Relaxed structures from a DFT study of V on Si's site at the Si core of the basal 90° Shockley partial in SiC (P63mc)

They can include metastable forms and reference structures, such as a clean host or a free molecule. Learned potentials proposed many of the starting structures, and made any amorphous part.

The defect in the dipole's cell (C448Si447V, charge +2, net moment 1 μB), relaxed in r2SCAN:
896
Lattice="19.5527 -20.1928 -1.5565 17.7566 20.1928 1.5522 0 0 12.3107" pbc="T T T"
Si 8.974 -2.386 -0.185
C 8.889 -5.504 -0.063
C 17.581 -17.963 -0.016
Si 19.376 -17.34 -0.01
C 19.456 -15.448 -0.011
Si 15.946 -14.789 -0.013
Si 21.246 -14.824 -0.012
C 15.971 -12.902 -0.012
C 21.284 -12.921 -0.013
Si 14.208 -12.271 -0.013
Si 19.513 -12.287 -0.012
Si 24.853 -12.314 -0.019
C 14.204 -10.4 -0.013
C 19.52 -10.396 -0.011
C 24.864 -10.399 -0.013
Si 12.429 -9.787 -0.015
Si 17.741 -9.765 -0.011
Si 23.082 -9.761 -0.011
Si 28.433 -9.767 -0.015
C 12.411 -7.916 -0.019
C 17.719 -7.872 -0.01
C 23.073 -7.846 -0.008
C 28.441 -7.83 -0.008
Si 8.882 -7.352 -0.035
Si 14.169 -7.281 -0.012
Si 19.486 -7.243 -0.008
Si 24.853 -7.21 -0.008
Si 30.235 -7.211 -0.016
C 14.129 -5.405 -0.008
C 19.433 -5.352 -0.006
C 24.821 -5.29 -0.001
C 30.258 -5.281 -0.02
Si 10.643 -4.886 -0.019
Si 5.409 -4.812 -0.021
Si 15.871 -4.748 -0.005
Si 21.194 -4.711 -0.007
Si 32.086 -4.69 -0.013
Si 26.606 -4.643 0.021
C 10.653 -3.056 -0.008
C 5.49 -2.926 -0.019
C 15.773 -2.856 0.003
C 21.081 -2.813 -0.008
C 32.171 -2.781 -0.021
Si 13.986 -2.253 0.005
Si 3.791 -2.238 0.01
Si 19.257 -2.199 -0.002
Si 24.602 -2.12 0.008
Si 30.4 -2.097 -0.048
C 13.786 -0.366 0.029
C 19.056 -0.313 0.002
C 36.007 -0.302 -0.01
C 26.518 -2.699 0.059
C 4.054 -0.346 0.07
Si 5.934 0.243 0.123
Si 11.991 0.229 0.072
Si 27.17 0.519 0.357
Si 9.406 0.204 1.202
C 8.072 -3.028 1.363
Si 25.077 0.534 1.412
C 8.969 2.096 1.413
C 20.232 -17.979 1.532
C 22.12 -15.466 1.529
C 16.808 -15.43 1.526
Si 23.922 -14.853 1.522
Si 18.589 -14.806 1.526
C 13.326 -12.881 1.527
C 18.623 -12.911 1.526
C 23.954 -12.939 1.522
Si 16.858 -12.278 1.526
Si 22.179 -12.297 1.526
C 11.549 -10.41 1.525
C 16.859 -10.397 1.527
C 22.19 -10.395 1.528
C 27.539 -10.408 1.523
Si 9.772 -9.805 1.523
Si 15.084 -9.774 1.526
Si 20.407 -9.764 1.528
Si 25.759 -9.761 1.526
C 9.764 -7.943 1.511
C 15.062 -7.892 1.526
C 20.389 -7.863 1.531
C 25.76 -7.832 1.531
Si 11.528 -7.323 1.526
Si 16.822 -7.256 1.529
Si 22.162 -7.231 1.531
Si 27.547 -7.202 1.535
C 6.256 -5.457 1.516
C 11.508 -5.463 1.529
C 16.77 -5.371 1.533
C 22.114 -5.333 1.534
C 27.551 -5.259 1.546
Si 8.029 -4.876 1.457
Si 13.24 -4.786 1.53
Si 18.522 -4.727 1.534
Si 23.881 -4.685 1.536
Si 29.384 -4.67 1.534
C 2.888 -2.871 1.541
C 13.167 -2.896 1.543
C 18.411 -2.833 1.538
C 23.765 -2.787 1.539
C 29.504 -2.755 1.532
Si 6.373 -2.358 1.526
Si 11.395 -2.31 1.527
Si 16.606 -2.216 1.544
Si 21.921 -2.178 1.537
Si 33.127 -2.171 1.525
C 1.343 -0.316 1.549
C 21.692 -0.294 1.537
C 33.361 -0.278 1.497
Si 19.888 0.33 1.544
Si 35.17 0.34 1.522
Si 29.97 0.429 1.517
C 19.726 2.22 1.544
Si 5.184 2.796 1.544
Si 10.753 2.757 1.516
Si 16.153 2.823 1.548
Si 21.464 2.869 1.542
Si 31.875 2.908 1.54
C 5.249 4.697 1.535
C 10.689 4.66 1.531
C 16.069 4.713 1.544
C 21.397 4.749 1.546
C 31.925 4.785 1.541
Si 7.057 5.306 1.509
Si 12.47 5.316 1.54
Si 17.837 5.357 1.544
Si 28.428 5.463 1.544
C 7.078 7.23 1.527
C 12.444 7.228 1.541
C 17.799 7.251 1.544
C 23.119 7.282 1.546
C 28.426 7.322 1.541
Si 10.655 7.852 1.538
Si 16.013 7.87 1.544
Si 21.341 7.889 1.544
Si 26.652 7.919 1.546
C 10.658 9.774 1.542
C 16.007 9.766 1.544
C 21.329 9.765 1.542
C 26.644 9.776 1.537
Si 14.23 10.402 1.544
Si 19.558 10.397 1.543
Si 24.867 10.385 1.539
C 24.865 12.25 1.535
C 14.251 12.311 1.546
C 19.572 12.287 1.544
Si 16.042 12.929 1.546
Si 21.348 12.899 1.542
C 16.095 14.825 1.548
C 21.389 14.78 1.543
Si 17.894 15.45 1.549
Si 16.26 17.995 1.55
V 27.656 -2.111 1.605
C 11.156 -0.421 1.593
C 16.395 -0.33 1.562
Si 3.154 0.303 1.567
Si 14.569 0.286 1.586
C 3.354 2.194 1.55
C 14.384 2.179 1.552
C 30.096 2.301 1.553
C 24.915 2.38 1.551
Si 26.664 2.991 1.595
C 26.668 4.84 1.569
Si 23.144 5.407 1.55
C 18.004 17.347 1.554
C 28.204 -0.252 1.732
C 6.745 -0.523 1.758
C 8.277 -0.527 2.471
Si 8.808 -2.357 2.906
Si 8.882 -7.339 3.045
C 8.878 -5.48 3.02
Si 10.617 -4.83 3.05
C 24.409 -0.241 3.005
C 30.824 -0.242 3.014
Si 32.58 0.37 3.049
Si 7.943 2.718 2.972
C 7.955 4.642 3.026
C 17.576 -17.962 3.065
Si 19.372 -17.339 3.068
C 19.453 -15.447 3.066
Si 15.954 -14.777 3.065
Si 21.244 -14.822 3.066
C 15.977 -12.896 3.066
C 21.282 -12.92 3.065
Si 14.21 -12.272 3.067
Si 19.512 -12.287 3.066
Si 24.855 -12.315 3.058
C 14.206 -10.403 3.066
C 19.519 -10.396 3.067
C 24.866 -10.4 3.064
Si 12.432 -9.792 3.063
Si 17.741 -9.766 3.067
Si 23.083 -9.761 3.067
Si 28.433 -9.766 3.065
C 12.417 -7.926 3.059
C 17.718 -7.874 3.068
C 23.074 -7.846 3.069
C 28.441 -7.83 3.074
Si 14.171 -7.282 3.063
Si 19.485 -7.244 3.07
Si 24.854 -7.211 3.07
Si 30.236 -7.212 3.075
C 14.131 -5.406 3.065
C 19.432 -5.353 3.073
C 24.824 -5.291 3.071
C 30.261 -5.283 3.084
Si 5.41 -4.818 3.065
Si 15.871 -4.746 3.072
Si 21.192 -4.712 3.074
Si 32.093 -4.698 3.074
Si 26.612 -4.649 3.084
C 5.496 -2.94 3.073
C 10.575 -2.936 3.057
C 15.769 -2.853 3.08
C 21.077 -2.816 3.078
C 32.19 -2.799 3.08
C 26.531 -2.705 3.112
Si 3.786 -2.248 3.08
Si 13.977 -2.247 3.087
Si 19.256 -2.201 3.079
Si 24.642 -2.122 3.053
Si 30.437 -2.101 3.085
C 13.7 -0.365 3.142
C 3.972 -0.35 3.109
C 19.055 -0.315 3.081
C 36 -0.301 3.074
Si 5.767 0.24 3.146
Si 0.508 0.323 3.093
Si 17.246 0.313 3.091
Si 22.547 0.364 3.051
C 6.069 2.131 3.067
C 11.663 2.121 3.087
C 17.073 2.205 3.085
C 22.356 2.246 3.083
C 32.715 2.259 3.074
C 27.532 2.364 3.137
Si 2.491 2.831 3.092
Si 13.453 2.783 3.091
Si 18.824 2.846 3.082
Si 24.067 2.935 3.096
Si 34.495 2.877 3.075
Si 29.285 3.007 3.085
C 13.378 4.682 3.082
C 18.743 4.73 3.083
C 24.033 4.799 3.099
C 29.301 4.851 3.079
Si 9.759 5.278 3.065
Si 15.157 5.336 3.083
Si 20.499 5.376 3.084
Si 25.782 5.449 3.101
Si 31.074 5.442 3.079
C 9.758 7.209 3.075
C 15.123 7.24 3.083
C 20.464 7.262 3.083
C 25.771 7.309 3.088
Si 7.978 7.859 3.07
Si 13.333 7.86 3.082
Si 18.683 7.879 3.082
Si 23.994 7.906 3.085
Si 29.312 7.924 3.08
C 13.332 9.769 3.083
C 18.672 9.765 3.082
C 23.983 9.769 3.08
Si 11.554 10.416 3.082
Si 16.899 10.399 3.083
Si 22.211 10.391 3.081
C 11.568 12.346 3.085
C 16.918 12.298 3.084
C 22.217 12.27 3.08
Si 13.369 12.95 3.084
Si 18.701 12.918 3.084
Si 23.99 12.869 3.073
C 18.753 14.808 3.086
C 13.411 14.855 3.085
Si 20.54 15.427 3.084
Si 15.226 15.467 3.087
C 15.33 17.367 3.087
Si 18.913 17.98 3.094
Si 11.819 0.22 3.188
Si 27.889 0.565 3.447
Si 8.34 0.213 4.293
C 8.057 -3.007 4.496
Si 29.994 0.547 4.476
C 8.797 2.082 4.503
C 20.231 -17.978 4.606
Si 22.04 -17.359 4.61
C 22.119 -15.464 4.603
C 16.804 -15.433 4.604
Si 23.921 -14.851 4.597
Si 18.587 -14.807 4.606
C 13.323 -12.887 4.605
C 18.623 -12.912 4.605
C 23.953 -12.939 4.597
Si 16.858 -12.279 4.606
Si 22.178 -12.297 4.603
C 11.549 -10.41 4.602
C 16.859 -10.397 4.606
C 22.19 -10.395 4.605
C 27.539 -10.41 4.6
Si 9.773 -9.806 4.598
Si 15.084 -9.772 4.605
Si 20.408 -9.763 4.606
Si 25.759 -9.76 4.604
C 9.765 -7.945 4.584
C 15.061 -7.89 4.604
C 20.391 -7.861 4.608
C 25.759 -7.832 4.609
Si 11.527 -7.321 4.589
Si 16.821 -7.256 4.607
Si 22.165 -7.228 4.609
Si 27.543 -7.192 4.614
C 6.257 -5.463 4.597
C 11.506 -5.458 4.582
C 16.769 -5.371 4.611
C 22.122 -5.327 4.611
C 27.534 -5.247 4.626
Si 8.02 -4.867 4.556
Si 13.246 -4.797 4.604
Si 18.521 -4.728 4.612
Si 23.895 -4.678 4.613
Si 29.34 -4.614 4.611
C 2.891 -2.865 4.621
C 13.181 -2.917 4.614
C 18.409 -2.834 4.617
C 23.8 -2.768 4.611
C 29.337 -2.627 4.603
Si 11.413 -2.364 4.627
Si 6.377 -2.299 4.609
Si 16.606 -2.217 4.62
Si 21.939 -2.179 4.612
Si 33.136 -2.173 4.613
C 1.359 -0.317 4.64
C 16.407 -0.331 4.627
C 21.717 -0.295 4.594
C 33.358 -0.28 4.607
Si 14.594 0.288 4.642
Si 19.893 0.332 4.612
Si 35.166 0.341 4.617
Si 25.121 0.397 4.587
C 3.368 2.189 4.634
C 14.399 2.181 4.625
C 19.725 2.22 4.621
C 24.963 2.283 4.627
C 30.141 2.391 4.616
Si 10.683 2.684 4.599
Si 5.204 2.781 4.628
Si 16.16 2.826 4.623
Si 21.462 2.869 4.619
Si 31.901 2.944 4.613
C 10.656 4.62 4.611
C 5.257 4.687 4.615
C 16.073 4.715 4.621
C 21.397 4.75 4.623
C 26.666 4.832 4.642
C 31.941 4.81 4.616
Si 7.065 5.292 4.588
Si 12.452 5.295 4.617
Si 17.839 5.358 4.621
Si 23.141 5.417 4.627
Si 28.429 5.455 4.626
C 7.08 7.222 4.605
C 12.436 7.217 4.619
C 17.8 7.252 4.621
C 23.117 7.287 4.625
C 28.427 7.317 4.621
Si 10.653 7.852 4.615
Si 16.014 7.871 4.621
Si 21.339 7.892 4.622
Si 26.652 7.918 4.624
C 10.658 9.774 4.619
C 16.007 9.766 4.621
C 21.328 9.766 4.62
C 26.643 9.774 4.615
Si 14.23 10.404 4.621
Si 19.557 10.397 4.621
Si 24.868 10.386 4.617
C 14.25 12.314 4.623
C 19.571 12.286 4.622
C 24.867 12.254 4.612
Si 16.042 12.93 4.623
Si 21.347 12.898 4.62
C 16.095 14.826 4.625
C 21.388 14.779 4.621
Si 17.894 15.451 4.626
C 18.004 17.35 4.632
Si 16.257 17.996 4.629
Si 27.394 -2.075 4.68
C 6.594 -0.403 4.688
Si 3.182 0.298 4.667
Si 26.667 2.983 4.658
C 11.025 -0.534 4.837
C 26.895 -0.242 4.776
C 9.483 -0.554 5.513
Si 8.974 -2.386 5.971
C 17.578 -17.964 6.14
Si 19.374 -17.34 6.145
C 19.455 -15.448 6.144
Si 15.943 -14.79 6.143
Si 21.246 -14.824 6.144
C 15.97 -12.903 6.143
C 21.283 -12.921 6.142
Si 14.207 -12.27 6.143
Si 19.513 -12.288 6.143
Si 24.853 -12.313 6.136
C 14.204 -10.4 6.142
C 19.52 -10.396 6.144
C 24.865 -10.399 6.142
Si 12.429 -9.787 6.141
Si 17.741 -9.765 6.144
Si 23.082 -9.76 6.144
Si 28.433 -9.767 6.14
C 12.41 -7.916 6.136
C 17.719 -7.873 6.146
C 23.074 -7.846 6.147
C 28.441 -7.832 6.147
Si 8.882 -7.352 6.12
Si 14.169 -7.281 6.143
Si 19.486 -7.243 6.147
Si 24.854 -7.208 6.149
Si 30.234 -7.21 6.14
C 8.889 -5.504 6.092
C 14.128 -5.405 6.147
C 19.433 -5.352 6.15
C 30.258 -5.284 6.136
Si 10.643 -4.886 6.136
Si 5.409 -4.812 6.134
Si 21.195 -4.711 6.15
Si 32.083 -4.691 6.144
C 10.652 -3.056 6.147
C 5.491 -2.926 6.137
C 21.082 -2.813 6.15
C 32.159 -2.78 6.139
Si 30.377 -2.111 6.131
C 24.292 -0.263 6.12
C 36.009 -0.303 6.149
C 30.631 -0.215 6.08
Si 22.497 0.363 6.145
Si 32.507 0.379 6.126
C 11.69 2.122 6.143
Si 7.954 2.722 6.091
Si 24.071 2.936 6.148
C 7.959 4.645 6.126
Si 9.76 5.281 6.145
Si 7.978 7.859 6.147
C 24.827 -5.289 6.154
Si 15.871 -4.748 6.15
Si 26.615 -4.636 6.187
C 15.772 -2.857 6.158
C 26.564 -2.696 6.243
Si 13.985 -2.254 6.16
Si 3.791 -2.238 6.166
Si 19.258 -2.2 6.154
Si 24.651 -2.139 6.174
C 13.785 -0.366 6.184
C 4.055 -0.346 6.226
C 19.06 -0.313 6.157
Si 11.99 0.229 6.227
Si 0.503 0.324 6.167
Si 17.238 0.312 6.169
C 6.1 2.14 6.184
C 17.07 2.204 6.165
C 22.356 2.247 6.158
C 32.697 2.26 6.152
C 27.517 2.357 6.212
Si 13.465 2.795 6.154
Si 18.823 2.844 6.162
Si 34.488 2.873 6.156
Si 29.281 2.965 6.168
C 13.383 4.689 6.157
C 18.743 4.729 6.161
C 24.035 4.796 6.161
C 29.294 4.824 6.164
Si 15.159 5.339 6.158
Si 20.499 5.375 6.162
Si 25.785 5.446 6.177
Si 31.068 5.433 6.157
C 9.759 7.211 6.153
C 15.124 7.241 6.159
C 20.464 7.261 6.161
C 25.772 7.307 6.165
Si 13.334 7.859 6.157
Si 18.682 7.879 6.161
Si 23.994 7.905 6.162
Si 29.312 7.925 6.158
C 13.334 9.767 6.158
C 18.672 9.765 6.16
C 23.984 9.768 6.157
Si 11.556 10.412 6.159
Si 16.899 10.399 6.161
Si 22.211 10.391 6.158
C 11.573 12.336 6.163
C 16.918 12.299 6.162
C 22.217 12.269 6.158
Si 13.371 12.947 6.164
Si 18.701 12.919 6.162
Si 23.991 12.866 6.153
C 18.753 14.809 6.164
C 13.416 14.85 6.167
Si 20.541 15.43 6.163
Si 15.228 15.465 6.166
C 15.336 17.366 6.169
Si 18.915 17.98 6.174
Si 5.934 0.243 6.278
Si 27.234 0.559 6.447
Si 9.406 0.204 7.357
C 8.072 -3.028 7.518
Si 8.029 -4.876 7.612
Si 25.023 0.537 7.617
C 8.969 2.096 7.569
C 20.232 -17.98 7.687
C 22.12 -15.466 7.684
C 16.806 -15.431 7.681
Si 23.921 -14.853 7.677
Si 18.587 -14.806 7.681
C 13.326 -12.881 7.682
C 18.623 -12.912 7.682
C 23.953 -12.94 7.677
Si 16.858 -12.279 7.681
Si 22.179 -12.297 7.681
C 11.549 -10.41 7.681
C 16.859 -10.397 7.682
C 22.19 -10.395 7.683
C 27.539 -10.409 7.678
Si 9.772 -9.805 7.678
Si 15.084 -9.774 7.682
Si 20.407 -9.764 7.684
Si 25.759 -9.76 7.681
C 9.764 -7.943 7.666
C 15.061 -7.892 7.681
C 20.389 -7.863 7.686
C 25.76 -7.834 7.686
Si 11.528 -7.323 7.681
Si 16.821 -7.256 7.685
Si 22.163 -7.231 7.686
Si 27.547 -7.197 7.691
C 6.256 -5.457 7.671
C 11.508 -5.464 7.685
C 16.77 -5.371 7.688
C 22.116 -5.332 7.689
C 27.554 -5.271 7.703
Si 13.239 -4.786 7.685
Si 18.522 -4.728 7.689
Si 23.886 -4.686 7.691
Si 29.38 -4.66 7.689
C 2.889 -2.871 7.696
C 13.167 -2.896 7.698
C 18.41 -2.833 7.692
C 23.776 -2.786 7.693
C 29.442 -2.751 7.689
Si 6.373 -2.358 7.681
Si 11.394 -2.31 7.682
Si 16.605 -2.217 7.699
Si 21.932 -2.182 7.691
Si 33.12 -2.173 7.681
C 11.155 -0.421 7.748
C 1.344 -0.317 7.705
C 16.393 -0.331 7.716
C 21.703 -0.295 7.689
C 33.354 -0.279 7.655
Si 3.155 0.303 7.722
Si 14.568 0.286 7.74
Si 19.889 0.33 7.698
Si 35.165 0.34 7.679
Si 29.923 0.42 7.667
C 3.354 2.194 7.706
C 14.383 2.179 7.707
C 19.729 2.22 7.699
C 30.079 2.297 7.708
C 24.93 2.368 7.71
Si 5.184 2.796 7.699
Si 10.753 2.757 7.671
Si 16.152 2.823 7.703
Si 21.467 2.871 7.699
Si 31.865 2.904 7.695
C 5.249 4.697 7.691
C 10.689 4.66 7.687
C 16.069 4.713 7.699
C 21.399 4.749 7.701
C 26.669 4.841 7.724
C 31.921 4.783 7.696
Si 7.058 5.306 7.664
Si 12.47 5.316 7.696
Si 17.837 5.357 7.699
Si 23.146 5.405 7.706
Si 28.43 5.465 7.701
C 7.078 7.23 7.682
C 12.444 7.228 7.697
C 17.799 7.251 7.699
C 23.121 7.28 7.702
C 28.426 7.322 7.696
Si 10.655 7.852 7.694
Si 16.012 7.87 7.699
Si 21.341 7.889 7.7
Si 26.652 7.919 7.702
C 10.658 9.774 7.697
C 16.007 9.766 7.699
C 21.33 9.764 7.698
C 26.643 9.775 7.693
Si 14.23 10.402 7.699
Si 19.558 10.397 7.699
Si 24.867 10.385 7.695
C 24.865 12.25 7.69
C 14.251 12.311 7.702
C 19.572 12.287 7.7
Si 16.042 12.929 7.702
Si 21.348 12.899 7.697
C 16.095 14.825 7.704
C 21.389 14.78 7.698
Si 17.894 15.449 7.704
C 18.005 17.347 7.71
Si 16.26 17.995 7.708
Si 27.644 -2.114 7.756
Si 26.676 2.997 7.76
C 6.746 -0.523 7.913
C 28.087 -0.238 7.87
C 8.277 -0.527 8.627
Si 8.808 -2.357 9.061
Si 7.943 2.718 9.127
C 17.574 -17.963 9.218
Si 19.371 -17.339 9.223
C 19.453 -15.447 9.221
Si 15.953 -14.778 9.221
Si 21.243 -14.823 9.221
C 15.977 -12.896 9.222
C 21.282 -12.92 9.22
Si 14.21 -12.273 9.222
Si 19.512 -12.288 9.221
Si 24.855 -12.315 9.214
C 14.206 -10.403 9.221
C 19.519 -10.396 9.222
C 24.866 -10.4 9.22
Si 12.432 -9.792 9.219
Si 17.741 -9.766 9.222
Si 23.083 -9.761 9.222
Si 28.433 -9.765 9.22
C 12.417 -7.926 9.214
C 17.718 -7.874 9.224
C 23.074 -7.847 9.225
C 28.441 -7.831 9.23
Si 8.882 -7.339 9.2
Si 14.171 -7.282 9.219
Si 19.485 -7.244 9.225
Si 24.854 -7.208 9.225
Si 30.234 -7.209 9.231
C 8.878 -5.48 9.175
C 14.131 -5.406 9.22
C 19.432 -5.353 9.228
C 24.828 -5.292 9.227
C 30.259 -5.285 9.239
Si 5.41 -4.818 9.22
Si 10.617 -4.83 9.205
Si 15.871 -4.746 9.227
Si 21.193 -4.713 9.227
Si 32.088 -4.698 9.229
Si 26.615 -4.635 9.23
C 5.496 -2.941 9.228
C 10.575 -2.936 9.212
C 15.769 -2.853 9.235
C 21.076 -2.817 9.227
C 32.177 -2.798 9.232
C 26.566 -2.697 9.232
Si 3.787 -2.248 9.235
Si 13.977 -2.247 9.242
Si 19.255 -2.201 9.231
Si 24.674 -2.138 9.205
Si 30.41 -2.116 9.22
C 19.05 -0.315 9.231
C 35.999 -0.301 9.228
C 24.405 -0.25 9.174
C 30.791 -0.246 9.159
Si 0.508 0.322 9.247
Si 17.244 0.313 9.243
Si 22.531 0.364 9.216
Si 32.558 0.37 9.199
C 6.069 2.131 9.222
C 11.663 2.121 9.242
C 17.072 2.205 9.239
C 22.359 2.246 9.239
C 32.707 2.258 9.227
Si 2.49 2.831 9.247
Si 13.452 2.783 9.246
Si 18.823 2.846 9.236
Si 34.49 2.875 9.229
Si 29.283 3.01 9.248
C 7.955 4.642 9.182
C 13.378 4.682 9.237
C 18.743 4.73 9.237
C 29.301 4.853 9.236
Si 9.759 5.278 9.221
Si 15.156 5.336 9.239
Si 20.499 5.376 9.239
Si 31.074 5.443 9.235
C 9.759 7.209 9.231
C 15.123 7.24 9.238
C 20.464 7.262 9.238
C 25.772 7.307 9.245
Si 7.978 7.859 9.225
Si 13.333 7.86 9.238
Si 18.682 7.88 9.238
Si 23.994 7.905 9.24
Si 29.312 7.923 9.237
C 13.332 9.769 9.239
C 18.673 9.765 9.237
C 23.984 9.768 9.235
Si 11.554 10.417 9.237
Si 16.899 10.399 9.238
Si 22.211 10.391 9.236
C 11.567 12.346 9.241
C 16.919 12.298 9.24
C 22.217 12.269 9.235
Si 13.368 12.95 9.24
Si 18.701 12.918 9.239
Si 23.99 12.869 9.229
C 18.753 14.808 9.242
C 13.41 14.854 9.241
Si 20.54 15.427 9.24
Si 15.224 15.467 9.242
C 15.326 17.368 9.243
Si 18.914 17.979 9.249
C 13.7 -0.365 9.297
C 3.973 -0.35 9.265
Si 5.767 0.24 9.301
Si 11.819 0.22 9.344
C 27.532 2.377 9.303
Si 24.072 2.931 9.268
C 24.036 4.795 9.254
Si 25.785 5.445 9.262
Si 27.868 0.575 9.608
Si 8.34 0.213 10.449
Si 29.972 0.547 10.629
C 9.765 -7.945 10.739
Si 11.527 -7.321 10.744
C 11.506 -5.458 10.738
Si 8.02 -4.867 10.711
C 8.057 -3.007 10.651
C 21.693 -0.295 10.745
C 8.797 2.082 10.658
Si 7.065 5.292 10.743
C 20.231 -17.978 10.761
Si 22.04 -17.359 10.765
C 22.119 -15.464 10.758
C 16.806 -15.432 10.76
Si 23.921 -14.851 10.752
Si 18.588 -14.807 10.761
C 13.323 -12.888 10.761
C 18.623 -12.912 10.761
C 23.953 -12.939 10.753
Si 16.858 -12.278 10.761
Si 22.178 -12.297 10.758
C 11.549 -10.41 10.758
C 16.859 -10.396 10.762
C 22.19 -10.395 10.76
C 27.538 -10.41 10.756
Si 9.773 -9.806 10.753
Si 15.084 -9.772 10.76
Si 20.407 -9.763 10.761
Si 25.759 -9.76 10.759
C 15.061 -7.89 10.76
C 20.39 -7.861 10.763
C 25.759 -7.832 10.764
Si 16.821 -7.256 10.762
Si 22.165 -7.229 10.763
Si 27.542 -7.19 10.768
C 6.257 -5.463 10.752
C 16.769 -5.371 10.766
C 22.12 -5.328 10.766
C 27.532 -5.246 10.78
Si 13.246 -4.797 10.76
Si 18.521 -4.728 10.767
Si 23.893 -4.679 10.762
Si 29.338 -4.611 10.764
C 2.891 -2.865 10.776
C 13.181 -2.917 10.77
C 18.409 -2.834 10.771
C 23.794 -2.773 10.753
C 29.334 -2.627 10.762
Si 11.414 -2.364 10.782
Si 6.377 -2.299 10.764
Si 16.607 -2.217 10.774
Si 21.933 -2.178 10.76
Si 33.134 -2.173 10.757
Si 27.384 -2.069 10.817
C 6.594 -0.403 10.843
C 1.359 -0.317 10.795
C 16.407 -0.331 10.781
C 33.351 -0.28 10.752
Si 3.182 0.298 10.822
Si 14.594 0.288 10.797
Si 19.884 0.33 10.763
Si 35.162 0.341 10.767
Si 25.108 0.39 10.767
C 3.368 2.189 10.789
C 14.399 2.181 10.78
C 19.722 2.22 10.774
C 24.962 2.28 10.793
C 30.143 2.39 10.772
Si 10.684 2.684 10.755
Si 5.204 2.781 10.783
Si 16.16 2.826 10.778
Si 21.459 2.869 10.777
Si 31.898 2.943 10.77
Si 26.67 2.973 10.832
C 10.656 4.62 10.766
C 5.256 4.687 10.771
C 16.073 4.715 10.776
C 21.395 4.75 10.777
C 26.666 4.828 10.805
C 31.941 4.81 10.772
Si 12.452 5.295 10.772
Si 17.839 5.358 10.776
Si 23.139 5.417 10.783
Si 28.428 5.453 10.785
C 7.08 7.222 10.76
C 12.436 7.217 10.774
C 17.8 7.252 10.776
C 23.117 7.287 10.778
C 28.426 7.315 10.777
Si 10.653 7.853 10.77
Si 16.014 7.871 10.776
Si 21.339 7.892 10.777
Si 26.652 7.917 10.781
C 10.658 9.774 10.775
C 16.007 9.766 10.776
C 21.328 9.766 10.775
C 26.643 9.773 10.77
Si 14.23 10.404 10.776
Si 19.557 10.397 10.777
Si 24.868 10.386 10.772
C 14.25 12.314 10.778
C 19.571 12.286 10.777
C 24.867 12.254 10.767
Si 16.042 12.93 10.778
Si 21.347 12.898 10.775
C 16.095 14.826 10.78
C 21.388 14.778 10.777
Si 17.894 15.451 10.781
C 18.003 17.35 10.787
Si 16.257 17.995 10.783
C 26.884 -0.24 10.942
C 11.025 -0.534 10.992
C 9.483 -0.554 11.669
C 30.645 -0.21 12.231
Si 7.954 2.722 12.246
C 24.236 -0.264 12.269
Si 0.502 0.324 12.32
Si 17.237 0.312 12.324
Si 22.482 0.354 12.294
Si 32.513 0.381 12.276
C 6.1 2.14 12.339
C 11.69 2.122 12.298
C 17.069 2.204 12.32
C 22.347 2.245 12.311
C 32.703 2.261 12.307
Si 13.465 2.795 12.31
Si 18.822 2.843 12.317
Si 24.062 2.937 12.313
Si 34.49 2.874 12.311
Si 29.277 2.955 12.326
C 7.959 4.645 12.281
C 13.383 4.689 12.312
C 18.742 4.729 12.316
C 24.03 4.8 12.315
C 29.295 4.82 12.321
Si 9.76 5.281 12.3
Si 15.16 5.339 12.313
Si 20.499 5.375 12.317
Si 25.782 5.445 12.335
Si 31.068 5.431 12.313
C 9.759 7.211 12.308
C 15.124 7.241 12.314
C 20.464 7.261 12.316
C 25.771 7.307 12.321
Si 7.978 7.859 12.302
Si 13.334 7.859 12.312
Si 18.682 7.879 12.316
Si 23.994 7.905 12.317
Si 29.312 7.924 12.314
C 13.334 9.767 12.314
C 18.672 9.765 12.316
C 23.984 9.768 12.312
Si 11.556 10.412 12.314
Si 16.899 10.399 12.316
Si 22.211 10.391 12.314
C 11.573 12.336 12.319
C 16.918 12.299 12.317
C 22.217 12.269 12.313
Si 13.371 12.947 12.319
Si 18.701 12.919 12.317
Si 23.991 12.866 12.308
C 18.753 14.809 12.319
C 13.416 14.851 12.322
Si 20.541 15.43 12.318
Si 15.228 15.466 12.32
C 15.334 17.366 12.322
Si 18.915 17.98 12.329
C 27.526 2.338 12.383
